Relaxed structures from a DFT study of interstitial H in amorphous In-Ga-Zn oxide (In:Ga:Zn = 1:1:2)

They can include metastable forms and reference structures, such as a clean host or a free molecule. Learned potentials proposed many of the starting structures, and made any amorphous part.

A periodic cell (Ga18HIn18O90Zn36, charge -1), relaxed in HSE06:
163
Lattice="12.9094 0 0 0 12.9094 0 0 0 12.9094" pbc="T T T"
Ga 9.496 0.138 0.022
O 7.523 8.883 0.126
Ga 7.585 2.76 0.203
O 6.067 6.048 0.197
Ga 9.331 8.379 0.248
O 6.392 1.394 0.256
O 2.797 10.457 0.308
O 4.264 3.575 0.368
Zn 3.968 11.914 0.427
O 0.374 4.725 0.532
In 11.284 5.644 0.602
O 2.573 7.296 0.62
Ga 3.57 8.856 0.643
O 0.769 0.158 0.738
O 9.356 6.643 0.81
O 5.878 11.682 0.773
Ga 12.099 8.861 0.944
O 3.603 0.798 1.174
Zn 7.67 5.905 1.186
Zn 12.307 11.825 1.235
Zn 6.431 9.886 1.368
O 10.356 9.225 1.533
O 9.091 12.198 1.553
O 10.944 3.844 1.68
O 7.665 3.884 1.709
Zn 5.298 1.454 1.933
O 4.858 8.904 1.913
Ga 1.936 0.756 1.95
Zn 7.255 12.307 2.108
In 3.23 3.906 2.157
O 0.521 8.837 2.152
In 1.349 6.962 2.3
O 1.558 2.5 2.514
In 12.903 3.993 2.488
O 12.206 6.295 2.575
Zn 9.421 3.977 2.719
Zn 6.217 4.48 3.049
O 6.975 6.458 2.982
O 7.421 10.473 2.973
In 9.558 10.542 2.974
O 11.834 11.12 3.007
O 6.747 0.924 3.082
O 1.798 5.08 3.053
O 4.523 5.403 3.087
O 4.577 2.732 3.212
In 5.018 7.408 3.285
O 2.045 12.87 3.571
Zn 8.498 7.195 3.767
Zn 12.897 9.581 3.833
O 12.073 1.203 3.927
O 2.794 7.486 3.894
O 9.454 5.508 4.139
O 9.177 2.682 4.292
O 9.428 8.725 4.331
Ga 11.563 12.393 4.339
Zn 1.126 1.426 4.392
Ga 7.569 1.767 4.419
O 9.76 12.055 4.431
O 12.246 4.232 4.523
Zn 3.084 5.662 4.572
In 11.558 6.261 4.555
Zn 6.39 10.19 4.6
Zn 2.946 11.564 4.637
O 6.614 3.446 4.776
O 1.524 10.224 4.793
O 4.919 11.509 4.812
O 5.747 8.407 4.93
Ga 4.715 2.937 5.05
In 11.168 2.632 5.072
Zn 8.329 4.332 5.246
O 12.757 8.011 5.182
Zn 1.956 8.41 5.399
O 3.379 4.061 5.538
O 7.324 0.573 5.791
Ga 5.553 12.885 5.814
O 12.259 12.088 5.986
Zn 8.766 12.178 6.033
O 1.215 1.96 6.148
H 3.833 6.551 6.092
Ga 8.99 8.968 6.11
O 7.789 10.415 6.136
O 4.669 1.521 6.161
Zn 0.818 10.938 6.462
O 11.002 6.341 6.584
Zn 2.021 3.556 6.74
In 4.903 7.856 6.735
O 2.599 11.913 6.696
O 8.197 7.455 6.839
O 3.084 9.151 6.929
O 10.824 2.143 6.997
O 8.854 4.318 7.063
O 10.462 9.277 7.173
Zn 11.482 0.311 7.345
Ga 9.361 6.103 7.3
Zn 1.818 0.654 7.401
In 12.106 7.973 7.387
Ga 3.903 10.839 7.517
O 5.394 12.135 7.549
O 9.673 12.557 7.705
O 1.075 7.162 7.775
Zn 6.868 10.75 7.862
O 5.388 9.534 7.967
Ga 9.809 3.153 8.124
O 5.854 6.464 8.071
O 0.352 10.017 8.136
Zn 5.121 1.015 8.449
O 3.205 4.917 8.39
Zn 10.173 10.634 8.427
O 0.114 0.526 8.504
O 1.171 3.551 8.509
Zn 1.317 5.548 8.799
In 1.96 8.796 8.758
O 3.102 0.913 8.938
Zn 7.44 7.206 8.859
O 5.186 2.848 9.127
Ga 4.48 5.953 9.098
O 9.052 6.139 9.122
O 8.292 10.787 9.123
Zn 12.79 2.356 9.194
O 11.045 3.981 9.212
Zn 0.01 11.623 9.315
O 3.332 10.772 9.364
In 8.684 0.01 9.514
In 3.159 3.11 9.473
O 11.728 7.094 9.464
O 3.645 7.646 9.462
O 9.009 2.232 9.57
O 6.704 0.685 9.821
Ga 10.648 5.721 9.932
O 11.081 11.489 9.852
Zn 6.862 2.646 10.041
In 4.913 9.329 10.068
Ga 2.927 12.45 10.188
O 6.825 8.233 10.34
O 1.235 5.772 10.783
O 4.357 5.432 10.898
O 1.451 8.673 10.85
O 6.026 10.819 10.931
O 1.225 12.069 10.852
Zn 12.833 7.415 10.998
In 7.916 9.995 11.04
O 12.338 2.232 11.092
In 10.416 2.964 11.184
O 2.301 2.735 11.293
In 2.839 6.97 11.438
O 4.074 0.093 11.534
O 10.529 4.976 11.617
O 9.768 9.31 11.62
Zn 11.028 10.798 11.617
O 8.46 12.284 11.559
O 6.893 3.715 11.663
In 6.256 12.706 11.745
Zn 1.021 4.05 11.835
Zn 0.035 0.589 11.908
O 4.425 8.405 11.942
Zn 1.36 10.349 11.932
Zn 6.252 7.631 12.126
Ga 5.355 4.639 12.222
Zn 3.592 1.873 12.407
O 9.217 1.995 12.629
O 11.224 12.614 12.582
O 11.944 7.464 12.7
O 12.528 10.313 12.803

A periodic cell (Ga18HIn18O90Zn36, charge -1), relaxed in r2SCAN:
163
Lattice="12.9094 0 0 0 12.9094 0 0 0 12.9094" pbc="T T T"
Ga 9.499 0.131 0.068
O 7.466 8.911 0.066
Ga 7.61 2.741 0.227
O 6.079 6.058 0.181
Ga 9.248 8.411 0.249
O 4.341 3.56 0.318
O 6.51 1.298 0.389
O 2.788 10.416 0.355
Zn 3.916 11.918 0.443
O 0.311 4.833 0.506
O 2.624 7.226 0.517
In 11.088 5.593 0.64
Ga 3.587 8.806 0.653
O 5.832 11.616 0.738
O 0.818 0.153 0.785
O 9.276 6.67 0.789
Ga 12.045 8.942 1.007
O 3.61 0.803 1.17
Zn 7.616 5.885 1.25
Zn 12.322 11.876 1.256
Zn 6.357 9.836 1.372
O 10.292 9.242 1.523
O 10.871 3.723 1.611
In 0.936 6.689 1.593
O 9.075 12.256 1.634
O 7.649 3.864 1.731
Ga 1.953 0.875 1.997
Zn 5.258 1.499 1.958
O 4.806 8.843 2.004
Zn 7.184 12.346 2.042
O 1.626 2.672 2.113
In 3.256 4.066 2.053
O 0.533 8.687 2.136
In 12.858 3.878 2.427
O 12.027 6.16 2.62
Zn 9.405 3.99 2.753
O 1.764 5.273 2.917
O 7.365 10.494 2.933
In 9.484 10.518 2.995
O 11.858 11.044 2.973
Zn 6.157 4.441 3.074
O 4.505 5.471 3.055
O 7.051 6.391 3.066
O 6.526 0.77 3.235
O 4.549 2.832 3.184
In 5.162 7.386 3.433
O 2.075 0.062 3.617
O 12.043 1.114 3.78
Zn 0.094 9.561 3.773
Zn 8.639 7.078 3.857
O 9.079 2.584 4.223
O 9.468 5.367 4.217
O 9.376 8.746 4.331
Ga 11.548 12.315 4.289
Ga 7.458 1.734 4.427
O 12.261 3.994 4.428
O 9.786 11.959 4.511
Zn 2.81 5.608 4.574
Zn 6.449 10.249 4.614
Zn 3.016 11.631 4.626
In 12.025 6.093 4.716
O 1.612 10.274 4.738
Zn 0.9 0.99 4.751
O 6.563 3.417 4.808
In 11.036 2.501 4.936
O 3.498 7.377 4.984
O 6.049 8.419 4.999
O 4.921 11.442 4.95
Ga 4.614 2.961 5.056
O 12.869 8.141 5.21
Zn 8.263 4.282 5.277
Zn 1.978 8.477 5.44
O 3.423 4.15 5.678
Ga 5.557 0.003 5.838
O 1.045 5.587 5.779
O 7.331 0.597 5.872
O 12.49 12.308 5.874
O 4.551 1.478 6.07
Ga 8.924 8.993 6.101
Zn 8.784 12.228 6.1
O 1.156 2.013 6.247
O 7.794 10.483 6.176
Zn 0.905 10.99 6.446
Zn 1.625 3.818 6.477
H 1.154 6.247 6.507
O 11.106 6.397 6.603
In 4.828 8.009 6.62
O 2.61 12.007 6.706
O 8.221 7.424 6.814
O 10.847 2.156 6.922
O 3.046 9.262 6.998
O 8.91 4.324 7.071
O 10.432 9.332 7.142
Zn 11.602 0.399 7.337
Ga 9.442 6.111 7.259
In 12.127 8.144 7.298
Zn 1.973 0.807 7.456
Ga 3.919 10.932 7.539
O 5.407 12.216 7.613
O 9.805 12.591 7.7
O 1.043 7.257 7.838
O 5.643 6.52 7.864
O 5.39 9.615 7.945
Zn 6.872 10.832 7.912
Ga 9.882 3.142 8.103
O 0.303 10.123 8.112
Zn 10.238 10.691 8.401
Zn 5.162 1.028 8.546
O 1.232 3.843 8.504
O 0.171 0.637 8.565
Zn 7.314 7.159 8.683
In 1.938 8.912 8.823
Ga 4.258 5.827 8.874
O 3.152 1.001 8.998
Zn 0.69 5.691 8.967
O 5.295 2.87 9.068
O 9.062 6.214 9.084
O 8.359 10.816 9.095
Zn 0.085 2.475 9.241
O 11.106 3.977 9.22
In 3.262 3.405 9.378
O 3.6 7.641 9.397
O 3.3 10.821 9.381
Zn 0.005 11.736 9.351
O 11.899 6.859 9.533
In 8.79 0.008 9.562
O 9.09 2.219 9.563
O 6.786 0.692 9.883
O 11.07 11.552 9.886
Zn 6.945 2.652 10.027
Ga 10.573 5.684 9.959
In 4.919 9.315 10.026
O 6.838 8.189 10.24
Ga 2.93 12.511 10.209
O 4.476 5.495 10.83
O 6.06 10.835 10.813
O 1.246 5.783 10.871
O 1.411 8.712 10.882
O 1.226 12.112 10.898
In 7.936 9.964 10.979
Zn 12.864 7.404 11.133
O 12.477 2.342 11.169
O 2.374 2.831 11.2
In 10.472 2.916 11.196
In 2.938 6.947 11.35
O 4.091 0.107 11.559
O 10.422 4.946 11.637
O 9.808 9.268 11.609
Zn 11.004 10.831 11.641
O 8.508 12.207 11.605
O 6.941 3.676 11.67
Zn 1.016 4.018 11.842
In 6.275 12.676 11.765
O 4.469 8.438 11.932
Zn 0.094 0.639 11.965
Zn 6.275 7.573 12.019
Zn 1.362 10.375 11.971
Ga 5.407 4.641 12.165
Zn 3.562 1.9 12.379
O 9.23 1.966 12.606
O 11.249 12.661 12.606
O 12.507 10.335 12.821
O 12.117 7.389 12.902

A periodic cell (Ga18HIn18O90Zn36, charge -1), relaxed in HSE06:
163
Lattice="12.9094 0 0 0 12.9094 0 0 0 12.9094" pbc="T T T"
O 12.112 7.379 0
Ga 9.492 0.131 0.055
O 7.462 8.911 0.069
Ga 7.61 2.742 0.215
O 6.102 6.063 0.178
O 4.311 3.593 0.313
Ga 9.24 8.413 0.254
O 6.492 1.315 0.357
O 2.789 10.422 0.366
Zn 3.915 11.931 0.444
O 0.315 4.838 0.512
O 2.607 7.248 0.506
In 11.09 5.587 0.643
Ga 3.582 8.813 0.658
O 5.831 11.627 0.74
O 0.793 0.178 0.802
O 9.29 6.675 0.787
Ga 12.037 8.93 1.009
O 3.594 0.819 1.165
Zn 7.63 5.887 1.251
Zn 12.316 11.87 1.254
Zn 6.35 9.841 1.371
O 10.288 9.244 1.523
O 10.886 3.74 1.631
In 0.939 6.685 1.592
O 9.076 12.247 1.616
O 7.653 3.863 1.718
Zn 5.255 1.501 1.948
Ga 1.944 0.893 1.997
O 4.804 8.83 2.002
Zn 7.192 12.34 2.046
O 1.621 2.688 2.135
In 3.26 4.065 2.07
O 0.523 8.669 2.133
In 12.862 3.9 2.435
O 12.048 6.15 2.635
Zn 9.401 3.978 2.758
O 1.778 5.284 2.911
O 7.371 10.492 2.926
In 9.479 10.514 2.99
O 11.861 11.047 2.979
Zn 6.164 4.452 3.079
O 4.507 5.476 3.058
O 7.043 6.401 3.059
O 6.554 0.8 3.199
O 4.555 2.838 3.183
In 5.164 7.384 3.432
O 2.075 0.079 3.613
O 12.02 1.114 3.81
Zn 0.118 9.572 3.757
Zn 8.637 7.068 3.867
O 9.083 2.582 4.237
O 9.437 5.354 4.216
O 9.362 8.75 4.327
Ga 11.538 12.31 4.293
Ga 7.459 1.738 4.421
O 12.253 3.997 4.43
O 9.783 11.94 4.504
Zn 2.825 5.607 4.578
Zn 6.456 10.244 4.611
Zn 3.029 11.644 4.609
Zn 0.885 0.996 4.745
In 12.067 6.093 4.722
O 1.635 10.275 4.723
O 6.564 3.414 4.806
In 11.032 2.515 4.945
O 4.941 11.465 4.91
O 3.513 7.373 4.987
O 6.033 8.42 4.996
Ga 4.622 2.96 5.053
O 12.892 8.142 5.199
Zn 8.26 4.275 5.3
Zn 2.002 8.487 5.428
O 3.431 4.143 5.674
O 7.332 0.586 5.849
O 1.057 5.588 5.789
Ga 5.56 12.907 5.838
O 12.476 12.293 5.874
O 4.574 1.48 6.063
Ga 8.939 8.99 6.099
Zn 8.787 12.224 6.097
O 1.182 2.005 6.242
O 7.803 10.474 6.179
Zn 0.919 10.997 6.427
Zn 1.639 3.81 6.486
H 1.153 6.241 6.519
O 11.112 6.423 6.581
In 4.831 8.013 6.618
O 2.628 11.995 6.695
O 8.241 7.425 6.816
O 10.833 2.15 6.918
O 3.054 9.249 7.004
O 8.928 4.334 7.082
O 10.44 9.331 7.144
Zn 11.592 0.394 7.34
Ga 9.464 6.119 7.268
In 12.143 8.167 7.253
Zn 1.979 0.788 7.452
Ga 3.915 10.925 7.553
O 5.404 12.206 7.601
O 9.787 12.59 7.719
O 1.015 7.25 7.847
O 5.63 6.537 7.866
Zn 6.867 10.816 7.899
O 5.382 9.611 7.951
Ga 9.878 3.134 8.107
O 0.332 10.101 8.081
Zn 10.213 10.683 8.415
Zn 5.134 1.029 8.537
O 1.223 3.829 8.51
O 0.178 0.604 8.552
Zn 7.316 7.157 8.684
In 1.935 8.887 8.814
Ga 4.263 5.847 8.897
O 3.144 0.98 9.001
Zn 0.662 5.679 8.981
O 5.271 2.873 9.055
O 9.065 6.225 9.085
O 8.34 10.825 9.107
O 11.068 3.976 9.238
Zn 0.136 2.425 9.267
Zn 0.032 11.704 9.343
In 3.263 3.453 9.373
O 3.601 7.657 9.405
O 3.308 10.817 9.386
In 8.737 0.017 9.547
O 9.082 2.202 9.557
O 11.894 6.815 9.574
O 6.757 0.696 9.885
O 11.117 11.485 9.877
Zn 6.907 2.658 10.027
Ga 10.55 5.671 9.985
In 4.919 9.323 10.029
O 6.832 8.202 10.236
Ga 2.933 12.503 10.215
O 6.059 10.83 10.833
O 4.506 5.553 10.852
O 1.276 5.793 10.875
O 1.409 8.714 10.868
O 1.235 12.102 10.902
In 7.925 9.963 10.981
Zn 12.873 7.396 11.142
O 12.452 2.309 11.156
O 2.381 2.845 11.179
In 10.467 2.906 11.18
In 2.945 6.969 11.351
O 4.09 0.106 11.562
O 9.784 9.273 11.617
Zn 11.007 10.815 11.64
O 8.5 12.23 11.585
O 6.923 3.678 11.67
O 10.406 4.921 11.656
In 6.268 12.675 11.765
Zn 1.053 4.047 11.851
O 4.461 8.458 11.933
Zn 0.071 0.618 11.97
Zn 6.261 7.584 12.018
Zn 1.363 10.365 11.977
Ga 5.405 4.659 12.178
Zn 3.568 1.912 12.368
O 9.233 1.97 12.602
O 11.234 12.64 12.603
O 12.508 10.322 12.832

A periodic cell (Ga18In18O90Zn36), relaxed in r2SCAN:
162
Lattice="12.9094 0 0 0 12.9094 0 0 0 12.9094" pbc="T T T"
O 7.481 8.916 0.031
Ga 9.488 0.128 0.06
O 6.014 6.033 0.052
Ga 7.557 2.727 0.212
Ga 9.273 8.386 0.19
O 2.806 10.39 0.336
O 6.437 1.308 0.395
O 4.289 3.553 0.355
O 0.32 4.858 0.487
O 2.627 7.193 0.523
Zn 3.946 11.879 0.477
In 11.096 5.599 0.589
O 9.243 6.623 0.631
Ga 3.584 8.778 0.655
O 5.859 11.584 0.712
O 0.83 0.122 0.782
Ga 12.053 8.927 0.991
O 3.595 0.729 1.238
Zn 7.571 5.892 1.151
Zn 12.305 11.882 1.259
Zn 6.368 9.806 1.38
O 10.845 3.716 1.517
O 10.29 9.185 1.499
In 0.947 6.657 1.632
O 9.075 12.222 1.611
O 7.619 3.888 1.672
Ga 1.924 0.835 2.045
Zn 5.22 1.459 2.033
O 4.817 8.797 1.984
Zn 7.189 12.302 2.029
O 1.597 2.639 2.071
O 0.552 8.664 2.104
In 3.248 4.015 2.156
In 12.83 3.853 2.375
O 12.032 6.115 2.617
Zn 9.404 3.999 2.694
O 7.032 6.463 2.94
O 7.382 10.458 2.922
O 1.777 5.259 2.958
In 9.505 10.473 2.973
O 11.886 10.976 2.952
Zn 6.249 4.5 3.091
O 4.554 5.393 3.086
O 6.495 0.685 3.248
O 4.395 2.678 3.294
In 5.114 7.348 3.447
O 2.033 12.893 3.646
O 12.068 1.036 3.726
Zn 8.622 7.063 3.818
Zn 0.163 9.493 3.781
O 9.059 2.531 4.123
O 9.323 5.313 4.161
O 9.38 8.716 4.308
Ga 11.591 12.243 4.271
Ga 7.458 1.682 4.386
O 12.211 3.909 4.354
O 9.824 11.903 4.492
Zn 6.47 10.198 4.598
Zn 2.986 11.529 4.63
O 6.555 3.365 4.749
Zn 2.73 5.584 4.715
Zn 0.886 0.964 4.781
In 10.999 2.409 4.837
In 12.237 6.006 4.751
O 1.64 10.14 4.827
O 4.915 11.39 4.92
O 3.507 7.353 5.033
O 6.07 8.369 4.99
Ga 4.629 2.956 5.121
O 12.82 8.106 5.214
Zn 8.256 4.191 5.268
Zn 1.873 8.259 5.676
O 7.359 0.55 5.836
O 3.523 4.172 5.821
O 1.075 5.556 5.827
Ga 5.588 12.852 5.777
O 12.524 12.309 5.864
Ga 8.98 8.981 6.077
Zn 8.812 12.191 6.067
O 4.701 1.478 6.197
O 1.221 2.017 6.246
O 7.816 10.445 6.156
Zn 1.599 3.836 6.411
O 11.1 6.304 6.548
Zn 0.907 10.954 6.453
In 4.829 8.028 6.602
O 2.619 12.006 6.717
O 10.82 2.104 6.83
O 8.273 7.416 6.811
O 8.874 4.246 7.065
O 3.077 9.268 7.063
Ga 9.445 6.023 7.188
O 10.461 9.305 7.161
Zn 11.604 0.388 7.31
In 12.09 8.026 7.292
Zn 1.918 0.766 7.472
Ga 3.942 10.934 7.523
O 5.432 12.17 7.572
O 9.815 12.56 7.671
O 5.776 6.489 7.819
O 1.108 7.443 7.833
Zn 6.899 10.81 7.881
O 5.428 9.572 7.974
Ga 9.914 3.082 8.056
O 0.296 10.279 8.183
Zn 5.133 1.112 8.293
Zn 10.277 10.687 8.401
O 0.138 0.752 8.569
O 1.467 3.87 8.57
Zn 7.52 7.296 8.648
Zn 0.865 5.775 8.786
In 1.899 9.066 8.863
O 3.163 0.957 8.995
O 5.174 2.967 9.001
O 9.133 6.149 9.033
O 11.231 3.923 9.083
O 8.37 10.8 9.086
Zn 0.001 2.619 9.176
Ga 4.797 6.21 9.241
O 11.946 6.857 9.413
O 3.634 7.619 9.441
O 3.327 10.823 9.401
Zn 12.878 11.859 9.377
In 8.806 0.013 9.532
In 3.199 3.115 9.539
O 9.176 2.194 9.557
O 6.76 0.723 9.793
Ga 10.679 5.617 9.847
O 11.019 11.636 9.895
Zn 6.814 2.626 10.015
In 4.91 9.381 10.048
O 6.772 8.124 10.201
Ga 2.947 12.499 10.245
O 4.301 5.23 10.677
O 1.227 5.763 10.781
O 6.075 10.852 10.823
O 1.406 8.714 10.9
O 1.233 12.134 10.905
In 7.949 10.01 10.985
Zn 12.809 7.395 11.064
O 12.486 2.39 11.171
In 10.466 2.876 11.222
O 2.307 2.73 11.343
In 2.804 6.99 11.36
O 10.536 4.918 11.538
O 4.095 0.107 11.589
O 6.86 3.642 11.629
O 9.814 9.293 11.57
Zn 11.015 10.864 11.629
O 8.473 12.238 11.585
In 6.266 12.713 11.743
Zn 0.936 4.008 11.813
O 4.44 8.399 11.903
Zn 0.122 0.701 11.992
Zn 6.279 7.629 12.046
Zn 1.344 10.41 12.003
Ga 5.328 4.573 12.163
Zn 3.527 1.847 12.518
O 9.175 1.958 12.597
O 11.247 12.7 12.604
O 12.087 7.402 12.836
O 12.488 10.341 12.815
